Relaxed structures: amorphous Si60N40 at 2.604 g/cm³

A learned potential made each cell by melting and quenching, and DFT then relaxed it at 0 K.

A cell of the glass, at a fixed density (40 N and 60 Si atoms), relaxed in r2SCAN+rVV10:
100
Lattice="11.2711 0 0 0 11.2711 0 0 0 11.2711" pbc="T T T"
Si 7.865 6.388 0.002
Si 2.114 2.202 0.129
Si 5.388 9.823 0.064
N 11.097 7.73 0.201
N 2.789 7.863 0.237
Si 4.886 1.465 0.391
N 4.463 5.596 0.665
N 2.352 3.713 0.898
N 5.409 8.347 1.028
Si 0.909 10.73 0.953
Si 1.313 7.743 1.122
Si 7.192 8.432 1.101
N 5.028 11.15 1.143
N 1.362 1.093 1.237
N 10.469 10.487 1.153
N 8.817 1.51 1.311
Si 0.935 4.653 1.251
Si 4.103 7.275 1.276
Si 3.895 4.152 1.545
N 4.877 2.692 1.678
Si 7.737 5.038 1.884
N 1.374 6.186 2.024
N 1.344 9.304 2.001
Si 9.548 0.153 2.205
Si 8.139 2.774 2.429
N 0.186 3.494 2.37
Si 0.892 1.907 2.699
Si 5.565 10.985 2.834
Si 7.699 9.944 2.932
N 3.607 7.336 2.989
Si 5.817 2.092 3.084
N 3.467 4.569 3.176
N 10.831 0.816 3.295
Si 9.367 5.931 3.386
Si 2.503 6.004 3.407
Si 10.115 3.766 3.486
Si 0.757 9.533 3.623
N 2.232 2.001 3.825
N 4.553 10.064 3.979
Si 7.202 5.427 4.187
Si 3.401 3.257 4.301
Si 10.167 7.931 4.281
Si 4.229 8.332 4.298
N 5.015 2.61 4.569
Si 7.997 8.79 4.931
Si 11.004 0.705 5.061
Si 2.042 0.968 5.291
Si 6.104 7.212 5.397
Si 3.689 10.468 5.489
N 3.067 8.818 5.572
Si 10.139 2.885 5.668
Si 7.872 3.752 5.733
N 2.895 3.913 5.809
Si 1.956 5.369 5.875
Si 5.883 2.531 6.145
Si 11.161 7.904 6.419
Si 10.581 10.222 6.544
Si 8.187 10.204 6.806
Si 2.059 2.714 6.859
Si 2.168 8.091 6.898
N 4.738 10.569 6.879
N 2.784 6.462 6.952
Si 6.176 0.296 7.058
N 5.677 6.686 7.061
Si 0.194 4.126 7.212
Si 8.542 5.008 7.615
Si 4.198 6.185 7.858
N 11.219 10.971 8.034
Si 10.04 6.834 8.197
Si 4.875 3.109 8.274
Si 6.94 6.538 8.329
Si 8.254 8.45 8.334
Si 9.714 0.592 8.358
N 2.151 8.855 8.519
N 2.715 0.215 8.599
Si 4.325 10.792 8.604
N 5.832 0.409 8.785
Si 8.81 2.985 8.82
N 4.556 4.74 8.775
Si 1.381 10.437 8.942
Si 2.833 1.946 8.97
N 4.081 7.006 9.364
Si 6.09 1.859 9.742
Si 0.163 3.671 9.717
N 9.095 0.161 9.924
N 1.431 2.566 9.873
Si 3.23 8.357 9.876
N 7.663 2.425 9.994
N 6.604 6.138 10.047
N 4.352 9.695 9.959
N 10.033 2.756 10.062
Si 4.913 5.746 10.221
Si 8.486 9.812 10.163
Si 10.374 6.382 10.617
N 0.819 10.193 10.573
N 3.501 1.589 10.716
Si 8.945 1.644 10.874
N 0.129 4.98 10.963
Si 10.533 9.353 11.102
N 7.124 9.745 11.177

A cell of the glass, at a fixed density (40 N and 60 Si atoms), relaxed in r2SCAN+rVV10:
100
Lattice="11.2711 0 0 0 11.2711 0 0 0 11.2711" pbc="T T T"
Si 5.959 2.074 0.063
Si 6.707 4.315 0.145
N 1.058 10.405 0.053
Si 9.63 9.054 0.815
Si 2.803 7.805 0.991
Si 1.819 4.948 1.122
Si 5.251 8.244 1.059
Si 10.173 3.766 1.199
Si 1.354 2.046 1.395
Si 7.408 0.812 1.528
N 10.902 2.199 1.594
N 0.117 5.061 1.578
N 2.753 6.255 1.788
Si 1.235 10.388 1.807
N 2.288 3.45 1.905
Si 6.2 6.145 1.994
N 2.418 9.113 2.079
Si 5.185 11.268 2.119
N 1.944 0.659 2.219
Si 8.271 7.746 2.318
Si 9.806 1.079 2.475
N 5.215 9.45 2.65
Si 10.426 10.093 2.773
Si 3.967 6.214 3.041
Si 8.907 4.158 3.174
Si 10.995 5.163 3.307
Si 3.208 0.705 3.398
Si 3.539 9.183 3.365
Si 2.463 3.651 3.605
Si 6.774 9.11 3.671
N 3.552 4.919 4.085
N 3.822 7.672 4.093
N 0.893 4.129 4.222
Si 6.859 4.691 4.188
N 2.987 2.147 4.324
N 10.94 6.586 4.31
Si 9.582 7.739 4.315
Si 9.551 2.319 4.421
N 3.05 10.519 4.368
N 6.467 7.894 4.945
Si 7.704 6.612 5.193
Si 0.045 3.334 5.527
Si 4.854 7.862 5.501
Si 7.381 10.561 5.463
Si 3.376 5.348 5.756
Si 8.07 1.427 5.888
Si 0.287 6.157 5.866
Si 2.751 2.181 6.033
N 1.995 6.341 5.994
Si 3.096 10.35 6.107
Si 9.28 9.325 6.175
N 4.51 9.382 6.334
N 1.079 2.218 6.359
Si 6.964 3.359 6.426
N 3.479 3.761 6.54
N 4.55 6.467 6.454
N 10.975 4.688 6.625
N 3.248 0.685 6.805
N 8.13 6.382 6.888
N 0.053 7.486 6.946
N 1.87 9.443 6.948
N 10.356 10.496 6.982
Si 1.798 7.67 7.127
Si 5.852 10.149 7.247
Si 9.625 0.782 7.486
Si 8.04 4.912 7.757
Si 0.372 1.802 7.886
Si 8.388 7.825 7.854
Si 0.519 10.111 7.886
N 5.949 3.084 8.107
Si 4.253 3.665 8.05
N 5.466 0.381 8.183
Si 4.381 6.724 8.184
Si 10.927 4.589 8.388
Si 3.797 0.848 8.471
N 2.689 7.043 8.538
Si 10.603 7.491 8.504
N 0.966 0.346 8.694
Si 6.214 8.319 8.73
N 4.631 5.152 8.811
N 0.608 3.235 8.871
N 9.283 4.371 8.871
Si 6.451 1.578 9.008
N 3.37 2.529 8.957
N 0.112 8.93 9.113
Si 6.258 4.687 9.199
N 0.118 6.067 9.194
Si 8.644 1.134 9.593
Si 1.699 6.349 9.836
Si 1.994 3.184 9.908
N 3.357 11.237 9.902
Si 1.706 0.312 10.278
Si 8.909 3.541 10.42
N 2.103 4.8 10.65
Si 6.165 9.584 10.663
Si 0.388 8.898 10.803
N 1.679 1.892 10.991
N 1.594 7.623 11.045
Si 4.672 0.056 11.092
Si 8.193 10.623 11.131

A cell of the glass, at a fixed density (40 N and 60 Si atoms), relaxed in r2SCAN+rVV10:
100
Lattice="11.2711 0 0 0 11.2711 0 0 0 11.2711" pbc="T T T"
Si 7.183 1.014 0.004
Si 9.455 9.795 0.006
Si 2.195 0.092 0.066
N 3.79 0.8 0.091
N 8.448 2.089 0.118
Si 9.19 5.126 0.255
N 10.427 11.259 0.308
Si 3.726 4.578 0.45
Si 1.363 4.844 0.638
Si 4.81 6.583 1.054
N 6.281 0.909 1.447
N 4.631 9.861 1.408
Si 4.673 0.342 1.531
Si 9.129 2.997 1.459
Si 1.72 7.096 1.457
N 1.51 0.236 1.673
Si 11.082 0.561 1.841
N 3.43 7.445 1.836
N 10.716 2.276 1.895
Si 8.553 8.558 2.248
Si 0.415 3.687 2.391
N 7.944 2.833 2.728
Si 6.41 7.203 2.662
Si 4.064 8.822 2.688
N 3.854 0.938 2.941
Si 7.184 1.284 2.914
Si 2.388 0.074 3.18
N 10.48 10.969 3.235
Si 8.703 10.713 3.318
N 6.573 5.575 3.359
N 2.855 9.729 3.568
Si 7.766 4.289 3.716
Si 10.033 4.921 3.715
Si 1.041 7.07 3.652
Si 9.969 7.242 3.733
N 5.377 8.236 3.73
N 4.066 3.645 3.969
Si 2.266 4.038 3.968
Si 4.48 1.93 4.215
N 6.132 1.433 4.29
N 2.066 5.74 4.27
Si 5.4 4.738 4.443
N 1.431 0.661 4.504
Si 2.06 8.776 4.777
Si 0.019 10.948 4.817
N 6.756 3.814 5.075
Si 5 7.684 5.325
N 1.432 3.341 5.365
N 4.67 5.946 5.389
Si 7.146 2.141 5.649
N 0.733 9.551 5.617
Si 8.391 11.23 5.566
Si 11.178 4.238 5.684
Si 2.997 6.269 5.652
N 3.304 7.995 5.669
Si 1.916 1.745 5.787
N 3.69 1.682 5.805
N 10.137 0.258 5.956
Si 9.26 7.548 5.997
N 6.191 7.916 6.557
Si 7.575 9.078 6.598
Si 9.303 3.178 6.673
Si 11.244 8.442 6.814
Si 0.53 6.154 7.013
N 2.24 5.767 7.086
N 6.258 1.812 7.158
Si 4.575 2.209 7.223
Si 10.627 1.21 7.329
N 1.132 1.362 7.315
Si 8.728 5.605 7.395
Si 6.44 6.469 7.687
Si 5.025 4.438 8.021
N 7.687 9.752 8.232
Si 2.86 4.977 8.471
N 3.728 1.436 8.583
Si 7.296 1.969 8.557
N 10.14 0.313 8.789
Si 2.023 1.852 8.761
Si 8.454 11.217 8.794
N 1.853 3.593 8.953
Si 10.493 6.007 8.973
Si 10.809 8.373 9.403
Si 6.754 9.532 9.672
Si 4.64 0.718 9.864
N 10.598 2.735 9.934
Si 0.417 4.133 9.854
Si 6.284 7.24 9.917
N 5.194 10.3 9.894
N 6.088 1.747 10.023
N 1.341 0.968 10.115
Si 8.892 3.239 10.097
Si 10.889 1.02 10.201
Si 5.489 3.746 10.23
Si 3.072 6.499 10.251
N 7.901 10.719 10.534
N 4.612 7.609 10.661
Si 1.503 8.269 10.717
N 2.532 9.703 10.831
Si 4.217 9.346 11.034
Si 6.86 5.385 11.266

A cell of the glass, at a fixed density (40 N and 60 Si atoms), relaxed in r2SCAN+rVV10:
100
Lattice="11.2711 0 0 0 11.2711 0 0 0 11.2711" pbc="T T T"
Si 10.251 6.479 0.008
Si 3.493 7.311 0.068
N 0.315 7.582 0.314
Si 8.352 7.771 0.36
N 3.944 8.955 0.451
Si 9.412 4.38 0.722
Si 5.4 9.894 0.834
Si 4.324 1.649 0.906
N 2.643 1.992 0.935
Si 6.373 6.477 0.91
Si 2.763 10.162 0.874
Si 10.8 2.516 1.03
Si 9.275 0.466 1.532
Si 7.125 4.192 1.541
N 2.605 6.857 1.539
N 4.2 11.185 1.499
Si 1.136 7.812 1.782
Si 9.087 9.293 1.973
N 0.529 3.329 2.067
N 3.499 4.328 2.145
N 1.688 9.503 2.126
Si 2.152 3.13 2.233
Si 4.988 3.411 2.205
Si 6.891 9.419 2.719
Si 3.406 5.941 2.78
Si 5.616 7.264 3.074
Si 10.396 7.621 3.053
Si 7.874 1.317 3.285
Si 4.247 11.187 3.368
Si 8.175 3.697 3.63
Si 5.575 1.84 3.771
N 2.594 0.085 3.945
Si 1.814 9.824 3.874
N 2.428 2.823 3.986
Si 9.268 5.778 4.122
N 2.565 5.815 4.315
Si 4.484 9.043 4.35
N 2.801 8.569 4.587
Si 7.517 10.678 4.724
Si 6.979 6.578 4.823
Si 2.061 1.415 4.881
Si 2.3 4.23 5.025
N 0.542 9.843 5.039
Si 10.913 8.346 5.129
N 5.565 2.483 5.37
N 0.428 1.225 5.495
Si 6.692 3.831 5.458
N 5.859 5.38 5.513
Si 2.331 7.144 5.456
N 0.681 4.146 5.677
Si 10.943 5.56 5.83
N 0.621 7.061 5.892
Si 9.094 9.404 6.02
Si 5.71 10.015 6.168
Si 11.161 2.693 6.32
N 3.527 4.18 6.252
N 2.929 1.611 6.412
Si 0.287 10.95 6.364
Si 4.277 2.648 6.488
Si 7.179 8.227 6.467
Si 4.502 5.53 6.655
N 3.43 6.934 6.837
N 7.462 3.694 7.024
N 10.099 10.38 7.113
Si 9.18 3.586 7.229
N 9.915 5.191 7.158
Si 1.933 1.474 7.831
N 1.377 11.123 7.756
N 0.444 2.311 7.931
N 5.098 2.54 8.008
N 5.243 5.226 8.188
Si 6.23 3.803 8.283
Si 4.822 10.541 8.36
Si 7.499 7.269 8.483
Si 3.553 7.715 8.465
Si 9.418 6.007 8.579
N 3.422 9.452 8.563
N 9.399 3.03 8.863
Si 10.173 10.107 8.856
Si 1.882 10.146 9.085
Si 4.446 1.473 9.159
N 0.447 9.182 9.195
N 2.749 1.8 9.308
Si 10.647 1.952 9.251
Si 5.431 6.58 9.266
N 9.796 0.416 9.523
N 10.731 6.53 9.557
Si 8.301 8.955 9.69
N 6.948 3.793 9.813
Si 8.646 4.226 9.848
N 2.464 7.296 9.852
Si 0.733 7.644 9.916
Si 6.559 10.381 10.084
Si 8.353 0.626 10.612
N 5.21 1.749 10.703
N 0.284 2.102 10.727
N 2.089 10.928 10.726
Si 1.863 1.438 10.779
Si 6.824 2.49 10.951
N 5.031 6.51 10.999

A cell of the glass, at a fixed density (40 N and 60 Si atoms), relaxed in r2SCAN+rVV10:
100
Lattice="11.2711 0 0 0 11.2711 0 0 0 11.2711" pbc="T T T"
Si 3.037 2.274 0.049
Si 4.374 5.568 0.326
N 10.253 1.071 0.561
Si 8.642 7.552 0.81
N 1.377 10.821 0.824
N 5.831 10.019 0.952
Si 6.716 0.246 1.11
Si 6.375 4.709 1.06
Si 4.988 2.669 1.233
Si 1.586 9.21 1.458
Si 0.388 0.713 1.579
Si 10.987 4.115 1.822
Si 1.539 2.622 1.94
Si 9.275 0.911 2.021
N 5.812 1.348 2.018
Si 10.775 8.171 2.044
N 8.056 10.966 2.06
Si 3.008 5.639 2.354
Si 5.16 9.401 2.521
Si 7.694 5.946 2.577
N 8.449 2.332 2.749
Si 0.531 6.067 2.729
N 10.647 0.201 2.88
Si 4.313 3.585 3.185
Si 9.125 3.919 3.167
Si 6.825 1.889 3.282
Si 3.785 7.548 3.437
Si 3.682 10.999 3.546
N 6.514 9.02 3.622
Si 7.648 10.347 3.644
Si 10.58 9.925 3.682
Si 2.828 1.926 3.848
N 5.955 3.218 3.933
Si 2.18 9.333 3.873
N 7.028 0.539 4.34
Si 6.564 7.362 4.411
N 9.053 9.934 4.52
N 4.862 6.862 4.683
N 0.68 9.686 4.768
N 9.524 4.191 4.864
Si 10.822 5.462 4.968
Si 5.74 3.249 5.61
N 4.239 4.02 5.846
Si 4.161 5.776 5.902
Si 7.175 0.879 5.995
Si 2.855 2.907 6.027
N 2.472 6.108 6.106
Si 1.374 4.708 6.217
Si 8.927 9.862 6.236
N 5.636 1.664 6.268
Si 8.693 3.563 6.268
N 7.029 4.105 6.317
N 8.62 1.804 6.382
Si 0.556 9.823 6.519
Si 10.377 7.182 6.7
Si 7.399 7.479 6.748
N 8.957 8.24 6.702
N 7.462 10.669 6.83
N 10.316 10.662 6.845
N 0.563 8.127 7.067
N 5.086 5.999 7.339
N 1.814 10.714 7.3
Si 9.814 0.973 7.389
N 0.032 1.924 7.406
Si 2.047 7.227 7.411
N 3.06 1.868 7.521
N 3.369 8.317 7.626
N 6.184 8.41 7.569
Si 4.769 1.206 7.688
N 9.51 4.125 7.682
Si 6.479 4.98 7.718
N 4.697 10.758 7.812
N 0.933 4.561 7.93
N 7.702 6.176 7.855
Si 1.459 1.043 7.955
Si 6.302 10.023 7.981
Si 4.851 7.496 8.146
Si 3.177 9.96 8.12
Si 9.351 5.803 8.231
Si 10.978 3.436 8.262
N 6.036 1.637 8.871
N 9.162 0.922 9.048
Si 1.936 5.482 9.032
Si 5.976 3.362 9.363
N 0.85 0.749 9.598
Si 7.45 0.701 9.595
N 6.923 10.265 9.611
N 2.788 10.028 9.838
N 10.782 3.072 9.922
Si 3.694 4.077 9.935
Si 10.52 1.367 10.147
Si 9.931 6.305 10.471
Si 4.789 7.549 10.477
Si 2.083 0.121 10.638
Si 1.018 6.633 10.833
Si 2.659 8.49 10.763
Si 9.847 4.022 11.045
Si 6.596 9.066 10.953
Si 7.55 3.164 11.098
N 7.423 1.306 11.195

A cell of the glass, at a fixed density (40 N and 60 Si atoms), relaxed in r2SCAN+rVV10:
100
Lattice="11.2711 0 0 0 11.2711 0 0 0 11.2711" pbc="T T T"
Si 10.685 0.069 0.029
N 0.941 0.959 0.049
Si 1.536 6.598 0.007
Si 6.929 9.2 0.008
N 2.982 5.558 0.216
N 5.151 9.086 0.257
N 7.83 7.755 0.388
Si 2.487 0.484 0.677
N 7.493 10.662 0.779
Si 4.559 2.69 1.01
N 6.21 1.98 1.144
N 3.252 1.684 1.7
Si 8.417 6.743 1.664
N 10.175 11.022 1.719
Si 8.959 4.463 1.809
Si 3.792 5.622 1.785
Si 1.099 7.968 1.835
Si 4.805 8.589 1.809
N 4.671 4.146 1.951
Si 1.851 10.078 2.073
N 4.941 6.964 2.222
Si 8.443 10.77 2.26
Si 7.02 2.225 2.702
Si 10.391 7.381 2.699
Si 0.123 0.102 3.039
N 7.894 3.69 2.996
N 8.12 0.979 3.082
N 5.006 9.676 3.076
N 7.602 6.907 3.217
N 2.807 5.879 3.253
Si 2.712 1.74 3.362
Si 10.573 5.156 3.441
N 7.839 9.595 3.489
N 0.99 1.562 3.644
Si 4.88 3.748 3.637
Si 5.972 6.696 3.696
Si 3.415 10.09 3.728
N 5.751 2.272 3.862
Si 2.008 7.352 3.895
Si 8.639 8.118 4
N 3.267 3.225 4.069
N 0.673 4.298 4.147
N 3.53 0.465 4.252
Si 2.347 4.648 4.35
Si 6.242 9.555 4.284
N 5.588 5.152 4.369
N 10.33 11.106 4.358
Si 9.092 1.064 4.543
Si 8.832 4.026 4.49
N 9.862 2.608 4.733
N 2.785 8.769 4.692
Si 0.308 2.736 4.812
Si 5.026 1.07 4.922
N 5.953 7.944 4.983
N 5.866 10.864 5.352
N 7.92 4.4 5.935
Si 0.574 7.073 5.917
Si 6.303 4.971 5.972
N 2.703 5.088 5.961
Si 10.41 10.434 5.984
Si 9.748 8.182 6.134
Si 2.149 8.79 6.353
N 1.085 2.819 6.471
Si 8.641 0.481 6.715
Si 5.951 7.219 6.657
Si 4.616 2.317 6.831
N 5.106 4.04 6.83
N 0.365 5.648 6.947
Si 6.567 10.924 6.983
Si 1.553 4.444 7.063
Si 2.167 1.619 7.223
Si 3.864 5.175 7.239
Si 1.083 10.699 7.206
N 4.427 6.766 7.474
Si 8.543 4.405 7.658
Si 3.449 8.091 8.066
Si 8.31 2.157 8.223
Si 10.475 5.675 8.235
Si 6.206 9.051 8.192
Si 5.98 1.349 8.543
N 2.744 4.619 8.461
Si 9.879 7.931 8.538
N 4.57 9.245 8.763
N 2.229 1.749 8.948
Si 0.125 9.69 9.318
Si 7.224 5.125 9.565
N 7.146 8.905 9.605
Si 3.83 1.518 9.667
Si 8.022 7.371 9.908
Si 2.01 8.392 9.917
Si 0.813 2.089 9.988
Si 9.507 1.83 10.169
Si 2.814 4.235 10.228
Si 3.962 9.677 10.343
Si 11.232 4.983 10.379
N 1.167 3.714 10.472
N 3.655 0.105 10.693
N 3.961 2.969 10.665
Si 9.075 4.086 10.842
Si 7.111 0.991 11.247
